Relaxed structures from a DFT study of interstitial H near the interface of amorphous Al2O3 on amorphous InGaZn4O7

They can include metastable forms and reference structures, such as a clean host or a free molecule. Learned potentials proposed many of the starting structures, and made any amorphous part.

A periodic cell (Al52Ga11HIn11O155Zn44, net moment 1 μB), relaxed in r2SCAN:
274
Lattice="11 0 0 0 11 0 0 0 25.5228" pbc="T T T"
Al 3.611 1.334 0.03
Zn 3.547 4.384 0.039
Zn 0.552 1.329 0.191
O 5.492 3.866 0.153
O 8.558 7.742 0.172
Al 10.677 4.57 0.356
Zn 2.241 6.953 0.38
Zn 10.512 7.884 0.448
Zn 5.086 8.614 0.381
Ga 6.645 0.485 0.498
O 7.005 9.716 0.579
In 7.56 5.809 0.664
O 3.203 8.832 0.784
Zn 8.602 2.301 1.421
O 2.99 5.587 1.445
O 5.999 7.189 1.449
O 3.938 1.838 1.693
O 10.414 1.554 1.814
O 6.863 1.348 2.105
O 7.733 3.981 2.05
O 0.877 7.585 2.113
In 7.745 8.444 2.126
In 5.673 3.18 2.236
O 10.848 4.46 2.15
Zn 4.456 6.494 2.407
Zn 1.363 5.676 2.604
O 8.688 6.589 2.559
Zn 2.379 8.883 2.614
Zn 10.685 10.885 2.744
O 9.537 9.349 2.965
O 1.658 10.665 3.019
Ga 3.052 0.945 3.057
Zn 0.325 2.755 3.174
O 4.832 4.844 3.357
Zn 10.48 7.669 3.533
In 8.94 4.803 3.625
O 3.789 7.895 3.638
O 6.96 9.598 3.662
Zn 6.276 0.571 3.812
O 2.147 2.398 3.831
O 4.361 10.924 3.847
O 5.444 2.442 4.29
Zn 5.29 8.904 4.434
O 1.955 5.456 4.483
Ga 8.656 10.047 4.612
O 10.182 3.343 4.72
In 3.41 3.815 4.729
O 10.285 0.181 4.769
Zn 5.772 5.681 4.819
O 0.91 8.404 4.885
O 9.918 6.33 5.047
Zn 1.063 10.363 5.047
Zn 2.578 7.308 5.082
O 7.569 4.947 5.275
O 7.679 0.497 5.365
O 6.342 7.325 5.551
Zn 4.269 0.402 5.74
In 0.354 4.824 5.767
O 8.87 8.686 5.844
Zn 9.453 1.633 5.886
Ga 8.128 6.859 5.921
In 6.487 3.083 5.988
O 2.393 0.176 6.215
O 4.799 4.497 6.16
O 5.183 9.717 6.211
O 1.864 3.562 6.643
In 10.722 7.988 6.61
O 3.243 7.734 6.851
Zn 6.707 10.754 6.931
O 5.416 1.441 6.999
Zn 1.506 1.644 7.006
O 8.166 2.582 7.145
Zn 5.264 8.076 7.19
O 0.569 6.184 7.427
Zn 2.679 9.575 7.482
O 10.678 1.505 7.586
O 8.735 6.902 7.742
O 0.715 9.393 7.706
Zn 4.693 5.111 7.962
Zn 2.285 6.832 8.251
Zn 4.234 1.122 8.523
Ga 1.975 3.84 8.506
O 5.631 6.745 8.522
Zn 9.735 2.923 8.567
O 6.865 9.802 8.595
Zn 7.034 2.177 8.661
Zn 0.01 10.889 8.683
O 2.618 2.154 8.915
O 5.948 3.929 8.884
Zn 10.22 5.759 8.906
O 3.832 10.267 8.887
Zn 7.253 5.644 9.016
O 3.095 5.16 9.085
In 8.427 8.54 9.124
O 8.764 4.518 9.337
O 0.387 4.021 9.398
O 9.497 10.204 9.815
O 5.665 1.441 9.894
O 2.456 7.668 9.947
O 8.578 2.088 10.074
O 10.413 7.201 10.207
Zn 5.763 10.363 10.185
O 1.201 0.031 10.253
O 7.53 7.177 10.447
Zn 5.534 7.383 10.369
Ga 5.385 3.18 10.528
In 2.866 9.635 10.681
Ga 8.592 0.465 10.924
In 2.216 1.741 10.997
Ga 1.033 7.326 11.047
Ga 8.467 3.708 11.131
Zn 3.375 5.377 11.13
O 4.826 8.935 11.253
Zn 0.434 4.427 11.362
Zn 10.842 10.088 11.435
O 3.806 3.405 11.464
O 6.704 4.021 11.485
O 7.108 10.701 11.64
Zn 8.992 6.976 11.735
O 3.495 0.323 11.823
O 9.64 4.991 11.839
O 4.944 6.212 11.91
O 1.198 8.862 12.034
O 1.654 5.84 12.054
O 9.848 0.5 12.25
O 0.805 2.721 12.174
H 6.407 0.751 12.56
O 9.416 8.678 12.631
Zn 6.485 5.429 12.807
O 8.502 2.677 12.904
Zn 4.734 7.894 12.977
Zn 7.787 9.558 13.087
O 5.864 1.324 13.216
Ga 10.253 2.069 13.189
Al 4.186 0.556 13.399
Zn 4.299 3.491 13.541
O 8.026 6.282 13.641
Zn 0.018 8.622 13.692
Zn 9.691 5.326 13.804
O 3.009 7.572 13.859
Al 2.001 6.118 14.036
O 3.389 1.865 14.126
Ga 7.137 2.479 14.121
O 6.313 8.314 14.111
Zn 1.671 2.707 14.166
O 2.75 4.494 14.195
O 0.217 6.717 14.244
O 6.122 4.064 14.274
O 0.317 1.284 14.423
O 10.55 3.759 14.387
O 4.221 10.026 14.351
O 7.281 10.528 14.692
O 1.247 9.647 14.825
Al 2.864 8.946 14.942
Al 7.556 7.344 15.009
Al 5.78 9.772 15.282
Al 0.406 0.026 15.563
O 7.82 1.882 15.76
O 9.016 7.882 15.867
Al 8.162 0.183 16.008
Al 5.874 4.741 16.039
O 4.368 5.729 15.988
O 1.838 6.024 15.978
O 9.766 10.465 15.988
Al 10.8 3.802 16.108
Al 3.055 4.41 16.107
Al 0.211 6.727 16.071
O 1.542 3.264 16.229
O 4.628 3.283 16.203
O 6.86 6.342 16.255
O 5.343 0.17 16.562
O 10.102 5.441 16.571
O 3.185 8.435 16.584
O 6.29 8.864 16.716
O 7.406 4.136 16.928
Al 9.749 8.993 16.982
O 0.984 0.539 17.058
Al 4.875 1.806 17.106
O 0.344 8.21 17.07
O 9.893 2.867 17.22
Al 3.499 6.489 17.392
Al 1.658 2.019 17.522
Al 7.992 2.549 17.517
Al 8.503 5.403 17.488
O 7.744 10.964 17.735
Al 6.404 7.451 17.82
Al 1.937 8.668 17.833
O 3.319 1.547 17.943
O 3.068 4.733 17.908
Al 6.074 10.232 17.987
O 6.211 2.32 18.218
O 5.01 6.549 18.443
O 7.772 6.602 18.585
O 2.419 7.202 18.621
O 9.504 9.428 18.686
O 1.11 2.95 18.911
O 2.228 10.039 18.855
O 9.152 4.563 19.047
O 8.819 1.885 19.063
Al 10.214 3.079 19.079
O 5.997 8.814 19.104
Al 8.947 0.128 19.245
O 5.092 0.125 19.334
Al 3.335 0.354 19.257
Al 2.521 4.194 19.47
Al 5.752 3.084 19.722
O 3.949 3.102 20.097
O 6.458 4.68 20.053
O 1.136 5.295 20.061
Al 8.194 5.606 20.137
Al 5.192 5.917 20.082
Al 10.015 8.486 20.072
O 0.74 8.407 20.162
O 10.682 0.249 20.274
Al 2.026 6.96 20.333
Al 1.188 10.143 20.433
O 9.363 6.966 20.468
O 3.566 5.57 20.633
Al 5.042 8.63 20.582
O 7.761 10.808 20.563
O 2.451 0.425 20.802
Al 6.106 0.333 20.866
O 10.53 3.034 20.924
O 3.312 8.326 20.984
O 5.905 2.057 21.155
O 5.852 7.14 21.198
Al 0.572 4.362 21.416
O 9.518 9.171 21.647
Al 10.738 1.437 21.664
O 5.301 9.974 21.67
Al 4.251 2.621 21.843
O 2.185 3.754 22.042
O 8.369 5.53 22.02
O 1.83 6.63 22.143
Al 9.028 7.278 22.189
Al 8.41 10.478 22.231
O 0.954 10.056 22.377
O 9.232 1.128 22.523
Al 3.281 5.325 22.507
Al 2.346 0.314 22.595
O 3.958 1.142 22.783
O 4.709 4.075 22.808
Al 2.972 8.058 22.756
O 1.057 1.614 22.935
O 6.839 0.309 23.004
O 10.788 4.798 22.963
O 7.633 7.919 23.01
Al 5.972 7.203 23.088
O 4.207 6.814 23.167
Al 8.954 4.569 23.341
O 10.433 7.477 23.282
O 7.547 3.371 23.398
Al 10.615 9.293 23.383
Al 5.068 10.551 23.392
O 3.26 9.83 23.493
Al 7.896 1.653 23.551
Al 0.818 6.344 23.664
Al 1.633 3.259 23.77
O 8.965 9.937 23.898
Al 6.031 4.205 23.995
O 2.272 5.082 24.09
O 5.755 8.85 24.099
O 6.529 5.866 24.217
O 1.937 7.85 24.234
Al 7.701 8.875 24.555
O 3.008 2.727 24.756
Al 2.115 9.554 25.011
O 5.043 0.396 25.085
O 0.39 3.157 25.108
O 9.073 4.726 25.125
O 0.291 9.515 25.102
O 8.019 1.466 25.274
O 0.342 6.136 25.438
O 2.164 0.308 25.484

A periodic cell (Al52Ga11HIn11O155Zn44, charge -1), relaxed in r2SCAN:
274
Lattice="11 0 0 0 11 0 0 0 25.5228" pbc="T T T"
Al 3.609 1.345 0.016
Zn 3.54 4.394 0.042
O 5.482 3.865 0.139
Zn 0.549 1.34 0.2
O 8.557 7.752 0.164
Al 10.674 4.576 0.35
Zn 2.217 6.978 0.406
Zn 5.081 8.62 0.385
Ga 6.638 0.492 0.498
Zn 10.504 7.89 0.466
O 7.004 9.722 0.576
In 7.558 5.812 0.669
O 3.198 8.854 0.779
Zn 8.595 2.303 1.426
O 2.985 5.598 1.439
O 5.991 7.199 1.441
O 3.933 1.841 1.678
O 10.405 1.552 1.801
O 7.719 3.984 2.035
O 6.857 1.353 2.099
O 10.85 4.462 2.137
O 0.88 7.591 2.101
In 7.742 8.446 2.131
In 5.664 3.189 2.239
Zn 4.454 6.497 2.414
O 8.673 6.579 2.53
Zn 1.362 5.668 2.615
Zn 2.384 8.894 2.623
Zn 10.678 10.89 2.747
O 9.538 9.341 2.97
O 1.658 10.676 2.998
Ga 3.053 0.957 3.053
Zn 0.318 2.758 3.174
O 4.824 4.847 3.36
Zn 10.498 7.675 3.539
In 8.931 4.806 3.618
O 3.789 7.904 3.636
O 6.967 9.608 3.666
Zn 6.286 0.581 3.816
O 2.143 2.404 3.823
O 4.364 10.93 3.834
O 5.448 2.441 4.289
Zn 5.286 8.923 4.435
O 1.942 5.47 4.491
Ga 8.662 10.052 4.626
O 10.164 3.341 4.706
O 10.29 0.182 4.766
In 3.395 3.825 4.751
Zn 5.767 5.694 4.82
O 0.927 8.427 4.875
O 9.908 6.363 5.034
Zn 1.08 10.387 5.033
Zn 2.582 7.307 5.087
O 7.569 4.964 5.268
O 7.686 0.509 5.366
O 6.342 7.347 5.541
Zn 4.28 0.439 5.726
In 0.332 4.83 5.779
Zn 9.455 1.653 5.876
Ga 8.131 6.87 5.918
O 8.867 8.712 5.889
In 6.499 3.101 5.979
O 2.405 0.193 6.207
O 4.81 4.511 6.165
O 5.177 9.741 6.214
O 1.878 3.575 6.639
In 10.744 8.021 6.603
O 3.248 7.747 6.853
Zn 6.707 10.777 6.931
O 5.425 1.463 7.004
Zn 1.504 1.661 6.99
O 8.171 2.599 7.151
Zn 5.264 8.083 7.174
O 0.564 6.216 7.433
Zn 2.709 9.598 7.469
O 10.681 1.51 7.583
O 0.748 9.399 7.727
O 8.687 6.878 7.752
Zn 4.698 5.127 7.964
Zn 2.283 6.855 8.257
Zn 4.236 1.145 8.518
Ga 1.978 3.854 8.502
O 5.624 6.769 8.525
Zn 9.735 2.942 8.552
O 6.869 9.843 8.604
Zn 7.03 2.194 8.659
Zn 0.016 10.899 8.677
O 2.624 2.171 8.925
O 5.954 3.955 8.9
Zn 10.222 5.77 8.896
O 3.841 10.288 8.899
Zn 7.268 5.676 8.986
O 3.096 5.175 9.087
In 8.419 8.558 9.092
O 0.394 4.03 9.405
O 8.766 4.532 9.352
O 9.502 10.208 9.82
O 5.661 1.461 9.901
O 2.481 7.668 9.969
O 8.583 2.1 10.076
O 10.428 7.199 10.215
Zn 5.76 10.386 10.183
O 1.201 0.041 10.258
O 7.534 7.207 10.446
Zn 5.54 7.405 10.368
Ga 5.387 3.2 10.532
In 2.868 9.65 10.68
Ga 8.595 0.474 10.918
In 2.213 1.756 10.99
Ga 8.469 3.723 11.125
Zn 3.379 5.402 11.114
Ga 1.044 7.331 11.053
O 4.829 8.955 11.263
Zn 0.435 4.441 11.357
Zn 10.842 10.092 11.424
O 3.809 3.426 11.476
O 6.706 4.011 11.514
O 7.107 10.724 11.649
Zn 9.001 6.99 11.717
O 3.482 0.339 11.839
O 9.643 5.003 11.848
O 4.949 6.226 11.914
O 1.198 8.87 12.039
O 1.661 5.849 12.073
O 0.808 2.733 12.184
O 9.847 0.502 12.254
H 6.407 0.76 12.562
O 9.413 8.679 12.647
Zn 6.49 5.442 12.804
O 8.512 2.69 12.916
Zn 4.733 7.907 12.972
Zn 7.788 9.572 13.081
O 5.865 1.333 13.225
Ga 10.257 2.074 13.183
Al 4.184 0.575 13.406
Zn 4.298 3.507 13.522
O 8.024 6.288 13.653
Zn 0.022 8.633 13.69
Zn 9.693 5.34 13.801
O 3.013 7.584 13.867
Al 2.005 6.128 14.031
O 3.396 1.882 14.147
Ga 7.138 2.494 14.117
O 6.308 8.324 14.119
Zn 1.673 2.724 14.16
O 2.755 4.507 14.207
O 6.119 4.075 14.281
O 0.224 6.731 14.257
O 0.315 1.304 14.433
O 10.563 3.782 14.392
O 4.22 10.042 14.358
O 7.283 10.533 14.697
O 1.249 9.662 14.83
Al 2.865 8.961 14.943
Al 7.553 7.355 15.009
Al 5.78 9.78 15.282
Al 0.407 0.04 15.566
O 7.817 1.892 15.764
O 9.003 7.898 15.878
Al 8.161 0.194 16.008
Al 5.875 4.751 16.038
O 4.373 5.741 15.993
O 1.85 6.039 15.991
O 9.767 10.48 15.992
Al 10.805 3.818 16.11
Al 3.062 4.417 16.11
Al 0.223 6.736 16.078
O 1.546 3.277 16.236
O 4.632 3.297 16.218
O 6.864 6.353 16.263
O 5.345 0.182 16.566
O 10.108 5.457 16.582
O 3.184 8.451 16.587
O 6.277 8.873 16.72
O 7.408 4.147 16.929
Al 9.748 9.006 16.982
O 0.984 0.55 17.063
Al 4.877 1.816 17.108
O 0.343 8.223 17.072
O 9.895 2.881 17.219
Al 3.491 6.499 17.388
Al 1.66 2.03 17.524
Al 7.994 2.563 17.514
Al 8.499 5.421 17.485
O 7.745 10.967 17.735
Al 6.4 7.462 17.822
Al 1.937 8.682 17.833
O 3.32 1.555 17.945
O 3.07 4.743 17.913
Al 6.073 10.243 17.99
O 6.215 2.327 18.22
O 5.003 6.566 18.445
O 7.767 6.614 18.591
O 2.413 7.213 18.619
O 9.506 9.438 18.686
O 1.111 2.959 18.914
O 2.228 10.051 18.857
O 9.147 4.573 19.045
O 8.821 1.893 19.057
Al 10.213 3.091 19.076
O 6.001 8.825 19.107
Al 8.945 0.137 19.242
O 5.092 0.135 19.339
Al 3.335 0.364 19.261
Al 2.521 4.206 19.475
Al 5.752 3.091 19.72
O 6.454 4.688 20.048
O 3.949 3.107 20.095
O 1.131 5.308 20.055
Al 8.191 5.617 20.136
Al 5.189 5.925 20.079
Al 10.015 8.495 20.071
O 0.74 8.419 20.161
O 10.681 0.26 20.271
Al 2.024 6.971 20.331
Al 1.186 10.154 20.436
O 9.367 6.973 20.465
O 3.562 5.576 20.627
Al 5.042 8.635 20.58
O 7.761 10.818 20.558
O 2.45 0.433 20.805
Al 6.108 0.341 20.878
O 10.524 3.046 20.919
O 3.312 8.331 20.98
O 5.906 2.067 21.154
O 5.852 7.145 21.195
Al 0.566 4.375 21.411
O 9.513 9.181 21.64
Al 10.735 1.45 21.66
O 5.299 9.977 21.668
Al 4.251 2.628 21.842
O 2.18 3.764 22.029
O 8.363 5.542 22.014
O 1.829 6.64 22.138
Al 9.027 7.288 22.186
Al 8.411 10.487 22.227
O 0.948 10.068 22.377
O 9.229 1.138 22.518
Al 3.277 5.332 22.505
Al 2.341 0.324 22.601
O 3.958 1.147 22.776
O 4.707 4.085 22.797
Al 2.972 8.063 22.755
O 1.055 1.628 22.92
O 6.835 0.318 22.987
O 10.78 4.812 22.953
O 7.631 7.931 23.004
Al 5.972 7.209 23.087
O 4.207 6.819 23.159
Al 8.947 4.58 23.337
O 10.434 7.487 23.271
O 7.541 3.379 23.386
Al 10.613 9.3 23.388
Al 5.064 10.55 23.391
Al 7.89 1.662 23.546
O 3.259 9.832 23.482
Al 0.818 6.354 23.665
Al 1.63 3.269 23.763
O 8.963 9.947 23.892
Al 6.026 4.213 23.993
O 2.266 5.087 24.079
O 5.751 8.855 24.097
O 6.53 5.872 24.208
O 1.94 7.854 24.233
Al 7.699 8.883 24.556
O 3.011 2.739 24.74
Al 2.111 9.561 25.006
O 5.04 0.4 25.073
O 0.388 3.165 25.095
O 9.071 4.733 25.114
O 0.289 9.516 25.099
O 8.008 1.473 25.267
O 2.159 0.324 25.438
O 0.334 6.144 25.429

A periodic cell (Al52Ga11HIn11O155Zn44, charge +1), relaxed in HSE06:
274
Lattice="11 0 0 0 11 0 0 0 25.5228" pbc="T T T"
Al 3.624 1.343 0.032
Zn 3.578 4.387 0.032
Zn 0.564 1.344 0.159
O 5.521 3.879 0.157
O 8.566 7.763 0.168
Al 10.694 4.592 0.323
Zn 2.266 6.955 0.322
Zn 10.527 7.909 0.404
Zn 5.101 8.639 0.359
Ga 6.65 0.5 0.494
In 7.581 5.835 0.649
O 7.008 9.732 0.564
O 3.21 8.833 0.757
Zn 8.625 2.306 1.396
O 3.007 5.615 1.417
O 6.024 7.206 1.421
O 3.974 1.85 1.694
O 10.443 1.566 1.81
O 7.78 3.994 2.045
O 6.878 1.365 2.101
O 10.874 4.483 2.11
O 0.875 7.605 2.095
In 7.754 8.46 2.101
In 5.734 3.198 2.243
Zn 4.468 6.532 2.368
Zn 1.372 5.707 2.553
O 8.682 6.605 2.563
Zn 2.375 8.894 2.578
Zn 10.699 10.906 2.756
O 9.542 9.365 2.948
Ga 3.077 0.964 3.049
O 1.689 10.687 3.035
Zn 0.345 2.797 3.145
O 4.872 4.871 3.284
Zn 10.484 7.687 3.51
In 8.953 4.824 3.62
O 3.804 7.926 3.617
O 6.97 9.597 3.627
O 2.187 2.439 3.804
O 4.402 0.016 3.884
Zn 6.313 0.661 3.86
O 5.559 2.555 4.351
O 1.963 5.462 4.438
Zn 5.305 8.956 4.42
In 3.455 3.859 4.616
Ga 8.65 10.012 4.589
O 10.22 3.406 4.679
O 10.286 0.17 4.769
Zn 5.782 5.689 4.794
O 0.927 8.406 4.864
O 9.964 6.327 5.03
Zn 2.599 7.314 5.05
Zn 1.069 10.361 5.051
O 7.598 5.005 5.271
O 7.685 0.43 5.357
O 6.352 7.346 5.515
In 0.392 4.833 5.728
Zn 4.244 0.404 5.779
O 8.911 8.647 5.809
Zn 9.417 1.535 5.932
Ga 8.133 6.858 5.88
O 4.645 4.647 6.075
O 2.372 0.172 6.24
In 6.447 3.22 6.174
O 5.158 9.71 6.224
In 10.755 7.953 6.566
O 1.783 3.563 6.682
O 3.207 7.728 6.841
Zn 6.664 10.806 6.921
O 5.367 1.451 7.025
Zn 1.49 1.644 7.033
O 8.191 2.465 7.146
Zn 5.227 8.018 7.119
O 0.554 6.159 7.413
Zn 2.685 9.566 7.5
O 10.681 1.44 7.626
O 8.706 6.888 7.718
O 0.708 9.347 7.687
Zn 4.678 5.106 7.97
O 6.246 4.033 8.195
Zn 2.293 6.797 8.254
Zn 9.695 2.873 8.541
Ga 1.958 3.833 8.527
O 5.606 6.772 8.518
Zn 4.218 1.207 8.569
O 6.915 9.861 8.579
Zn 0.016 10.821 8.689
Zn 6.983 2.341 8.781
Zn 7.307 5.631 8.804
O 2.549 2.125 8.916
Zn 10.259 5.723 8.946
O 3.818 10.313 8.919
O 3.108 5.122 9.107
In 8.368 8.508 9.067
O 0.387 4.009 9.43
O 8.785 4.489 9.352
O 9.479 10.117 9.811
O 2.44 7.712 9.902
O 5.673 1.407 9.951
Zn 5.651 10.267 10.011
O 8.547 2.063 10.081
O 10.482 7.122 10.264
O 1.169 10.977 10.283
O 7.552 7.16 10.405
Zn 5.543 7.306 10.381
In 2.856 9.621 10.702
Ga 8.643 0.429 10.852
In 2.138 1.708 10.994
Ga 8.421 3.707 11.107
Ga 1.115 7.267 11.066
Zn 3.468 5.146 11.219
O 4.832 8.911 11.229
Ga 5.389 2.531 11.373
O 6.603 3.927 11.358
Zn 0.407 4.415 11.394
O 3.699 3.216 11.518
Zn 10.82 9.994 11.452
O 7.127 10.641 11.622
Zn 9.004 6.954 11.699
O 3.471 0.322 11.826
O 9.597 4.95 11.859
O 4.952 6.185 11.931
H 6.643 0.32 12.142
O 1.713 5.777 12.062
O 1.226 8.812 12.052
O 9.814 0.445 12.232
O 0.737 2.68 12.176
O 9.447 8.651 12.637
Zn 6.467 5.33 12.781
O 8.454 2.63 12.872
O 5.715 1.537 13.045
Zn 4.751 7.885 12.976
Ga 10.201 2.028 13.174
Zn 7.873 9.525 13.19
Al 4.133 0.538 13.412
O 7.991 6.252 13.624
Zn 0.065 8.571 13.707
Zn 9.664 5.306 13.815
O 3.027 7.548 13.884
Al 2.019 6.087 14.045
Ga 7.127 2.436 14.119
Zn 4.311 3.318 14.097
O 6.362 8.349 14.112
Zn 1.601 2.686 14.166
O 2.714 4.441 14.244
O 0.23 6.671 14.244
O 3.26 1.706 14.271
O 6.167 4.058 14.325
O 4.242 9.997 14.34
O 0.239 1.256 14.429
O 10.491 3.722 14.404
O 7.223 10.655 14.632
O 1.257 9.642 14.846
Al 7.553 7.307 15.001
Al 2.871 8.928 14.959
Al 5.793 9.782 15.282
Al 0.378 0.009 15.573
O 7.804 1.903 15.767
O 9.027 7.841 15.842
Al 8.138 0.2 16.005
O 4.335 5.691 16.013
O 1.829 6.021 15.996
O 9.719 10.429 15.953
Al 10.755 3.774 16.118
Al 5.884 4.774 16.08
Al 0.199 6.712 16.073
O 4.601 3.256 16.178
Al 2.951 4.45 16.165
O 6.781 6.377 16.238
O 1.491 3.262 16.261
O 5.339 0.17 16.564
O 10.106 5.424 16.586
O 3.188 8.422 16.601
O 6.373 8.907 16.71
O 7.403 4.165 16.973
Al 9.727 8.971 16.972
O 0.906 0.55 17.074
Al 4.846 1.79 17.127
O 0.33 8.2 17.065
O 9.846 2.881 17.256
Al 3.511 6.497 17.417
Al 1.619 2.009 17.545
Al 7.963 2.546 17.54
Al 8.56 5.36 17.556
O 7.742 0.025 17.736
Al 6.418 7.461 17.806
Al 1.922 8.657 17.841
O 3.288 1.537 17.943
O 3.062 4.734 17.94
Al 6.09 10.252 17.993
O 6.175 2.349 18.213
O 5.021 6.561 18.442
O 7.785 6.6 18.561
O 2.414 7.198 18.626
O 9.484 9.44 18.668
O 2.22 10.042 18.841
O 1.093 2.951 18.931
O 8.79 1.907 19.099
Al 10.2 3.077 19.115
O 9.171 4.579 19.105
O 5.984 8.823 19.082
O 5.095 0.142 19.325
Al 8.949 0.148 19.251
Al 3.333 0.344 19.254
Al 2.513 4.193 19.499
Al 5.744 3.105 19.729
O 3.947 3.112 20.106
O 6.454 4.699 20.055
O 1.137 5.297 20.075
Al 5.191 5.935 20.085
O 0.731 8.418 20.141
Al 10.004 8.513 20.064
Al 8.181 5.633 20.155
O 10.675 0.258 20.261
Al 2.026 6.962 20.335
Al 1.182 10.151 20.422
O 9.327 7.008 20.463
O 3.571 5.579 20.637
Al 5.045 8.645 20.572
O 7.758 10.81 20.557
O 2.447 0.428 20.787
Al 6.11 0.35 20.869
O 10.535 3.03 20.949
O 3.316 8.334 20.972
O 5.907 2.074 21.15
O 5.858 7.16 21.191
Al 0.573 4.364 21.425
O 9.524 9.194 21.645
Al 10.751 1.428 21.672
O 5.297 9.991 21.657
Al 4.26 2.635 21.848
O 2.19 3.764 22.043
O 8.376 5.554 22.021
O 1.839 6.641 22.135
Al 9.029 7.302 22.187
Al 8.41 10.491 22.225
O 0.949 10.083 22.354
O 9.239 1.13 22.523
Al 3.287 5.338 22.506
Al 2.353 0.324 22.576
Al 2.982 8.07 22.739
O 3.961 1.153 22.771
O 4.716 4.083 22.818
O 1.072 1.619 22.936
O 6.84 0.328 22.983
O 10.789 4.824 22.959
O 7.636 7.934 23.008
Al 5.978 7.218 23.081
O 4.215 6.829 23.16
Al 8.96 4.59 23.336
O 10.438 7.499 23.269
O 7.562 3.385 23.397
Al 10.618 9.314 23.361
Al 5.07 10.568 23.379
Al 7.901 1.664 23.539
O 3.259 9.85 23.477
Al 0.818 6.36 23.641
Al 1.652 3.27 23.767
O 8.966 9.95 23.889
Al 6.048 4.218 23.996
O 2.285 5.095 24.086
O 5.76 8.87 24.08
O 6.537 5.881 24.214
O 1.937 7.875 24.204
Al 7.704 8.892 24.545
O 3.01 2.733 24.769
Al 2.123 9.572 24.99
O 5.053 0.41 25.076
O 0.392 3.172 25.084
O 9.082 4.752 25.116
O 0.302 9.544 25.072
O 8.017 1.476 25.262
O 0.355 6.158 25.414
O 2.181 0.315 25.507
